Relaxed structures: GaP0.625Sb0.375/InP on InP(110)

Each layer is strained to the substrate's lattice, and an alloy is one quasirandom cell.

Bulk GaP0.625Sb0.375, strained in its (110) plane (GaP0.625Sb0.375), relaxed in r2SCAN+rVV10:
{"group": "Pm", "cell": {"a": 8.323, "b": 7.915, "c": 11.77, "beta": 90.0}, "sites": [["Ga", "1a", 0.0006, 0, 0.0241], ["Ga", "1a", 0.0184, 0, 0.5045], ["Ga", "1a", 0.4758, 0, 0.4847], ["Ga", "1a", 0.4994, 0, 0.0181], ["Ga", "1b", 0.0034, 0.5, 0.493], ["Ga", "1b", 0.0151, 0.5, 0.0106], ["Ga", "1b", 0.4809, 0.5, 0.0063], ["Ga", "1b", 0.5019, 0.5, 0.4728], ["Ga", "2c", 0.2348, 0.2694, 0.7523], ["Ga", "2c", 0.2459, 0.2521, 0.2512], ["Ga", "2c", 0.7519, 0.2672, 0.2409], ["Ga", "2c", 0.77, 0.2499, 0.7371], ["P", "1a", 0.2419, 0, 0.3694], ["P", "1b", 0.2422, 0.5, 0.8834], ["P", "1b", 0.2474, 0.5, 0.37], ["P", "1b", 0.7552, 0.5, 0.3685], ["P", "2c", 0.004, 0.2561, 0.1332], ["P", "2c", 0.0086, 0.2555, 0.6202], ["P", "2c", 0.4944, 0.2555, 0.1322], ["Sb", "1a", 0.2444, 0, 0.8835], ["Sb", "1a", 0.7522, 0, 0.3729], ["Sb", "1a", 0.7565, 0, 0.8824], ["Sb", "1b", 0.7538, 0.5, 0.8808], ["Sb", "2c", 0.4958, 0.2559, 0.6206]]}

A superlattice of the two layers (32 Ga, 32 In, 52 P and 12 Sb atoms), relaxed in r2SCAN:
128
Lattice="8.3226 0 0 0 11.77 0 0 0 32.4755" pbc="T T T"
Ga 4.162 5.76 0.857
Ga 0.126 0.15 1.029
P 2.067 4.498 1.041
P 6.259 4.491 0.984
Ga 0.009 5.865 1.037
Sb 6.253 10.445 0.995
P 2.041 10.466 1
Ga 4.007 0.116 1.094
Ga 6.245 2.945 2.802
Ga 1.946 8.942 2.823
P 0.034 1.672 2.897
P 4.114 1.661 2.948
P 0.072 7.388 2.941
Sb 4.125 7.417 2.86
Ga 2.062 3.067 2.965
Ga 6.414 8.755 2.964
Ga 0.002 0.393 4.929
Sb 6.269 4.48 4.932
Ga 3.971 5.797 4.887
Sb 2.03 10.504 4.94
Sb 6.298 10.485 4.938
Ga 4.158 0.312 4.953
P 2.02 4.445 4.956
Ga 0.158 6.03 4.951
Ga 2.052 3.054 6.944
Sb 4.13 7.402 6.927
Ga 6.411 8.782 6.93
P 0.034 1.665 6.96
P 4.118 1.653 6.964
P 0.072 7.402 6.959
Ga 6.26 2.933 7.052
Ga 1.956 8.95 7.067
Ga 0.127 0.215 8.882
Ga 4.003 0.167 8.882
P 6.284 4.445 8.889
P 2.058 4.464 8.893
Ga 4.175 5.674 8.881
Ga 0.026 5.908 8.884
P 2.019 10.488 8.896
Sb 6.273 10.457 8.93
Ga 6.26 2.938 10.729
Ga 1.956 8.95 10.731
P 0.039 1.674 10.794
P 4.116 1.662 10.792
Ga 2.054 3.066 10.849
P 0.071 7.398 10.815
Sb 4.124 7.392 10.843
Ga 6.405 8.765 10.925
Ga 4.161 0.305 12.78
Ga 0.004 0.379 12.798
Ga 0.142 6.04 12.821
P 2.018 4.449 12.858
Sb 6.269 4.483 12.855
Ga 3.978 5.796 12.889
Sb 2.036 10.503 12.857
Sb 6.296 10.496 12.901
P 0.015 1.644 14.814
P 4.145 1.636 14.769
Ga 2.066 2.994 14.809
P 0.043 7.445 14.792
Ga 6.25 2.897 14.943
Sb 4.152 7.444 14.89
Ga 6.404 8.851 14.943
Ga 1.952 8.89 14.951
In 4.157 11.72 16.75
P 2.063 4.276 16.809
In 0.007 5.812 16.81
In 0.006 11.766 16.816
P 6.272 4.266 16.873
P 2.054 10.243 16.865
P 6.272 10.231 16.85
In 4.168 5.7 17.019
P 4.167 1.354 18.907
In 2.075 2.825 18.922
P 8.321 7.256 18.923
In 2.079 8.74 18.944
In 6.246 8.751 18.941
P 0 1.36 18.971
In 6.253 2.831 18.978
P 4.165 7.263 19.021
P 2.084 4.311 21.006
P 6.238 4.319 21.045
In 0.003 5.788 21.021
P 2.085 10.192 21.041
P 6.24 10.199 21.033
In 0.004 11.659 21.049
In 4.159 11.676 21.018
In 4.158 5.794 21.088
P 0.002 1.372 23.125
P 4.159 1.372 23.115
In 2.078 2.848 23.1
In 6.243 2.843 23.123
P 0.002 7.247 23.12
In 2.078 8.729 23.129
In 6.243 8.723 23.107
P 4.158 7.259 23.157
P 2.077 4.301 25.2
P 6.243 4.306 25.212
In 0.001 5.784 25.219
In 4.158 5.773 25.219
P 2.077 10.206 25.208
P 6.243 10.212 25.17
In 0 11.68 25.216
In 4.158 11.679 25.215
In 6.242 8.746 27.24
P 4.162 1.358 27.325
P 8.317 1.354 27.319
In 2.075 2.823 27.281
In 6.243 2.837 27.294
P 4.162 7.272 27.271
P 8.317 7.26 27.31
In 2.076 8.736 27.288
P 2.079 4.313 29.344
In 4.149 5.788 29.329
P 6.236 10.193 29.327
P 6.236 4.316 29.367
In 0.005 5.786 29.403
P 2.082 10.193 29.385
In 0 11.669 29.426
In 4.156 11.685 29.448
P 4.127 7.197 31.443
In 6.231 8.653 31.352
P 0.024 1.409 31.503
In 2.072 2.924 31.475
In 6.247 2.875 31.473
P 0.021 7.213 31.543
In 2.077 8.773 31.499
P 4.132 1.401 31.559
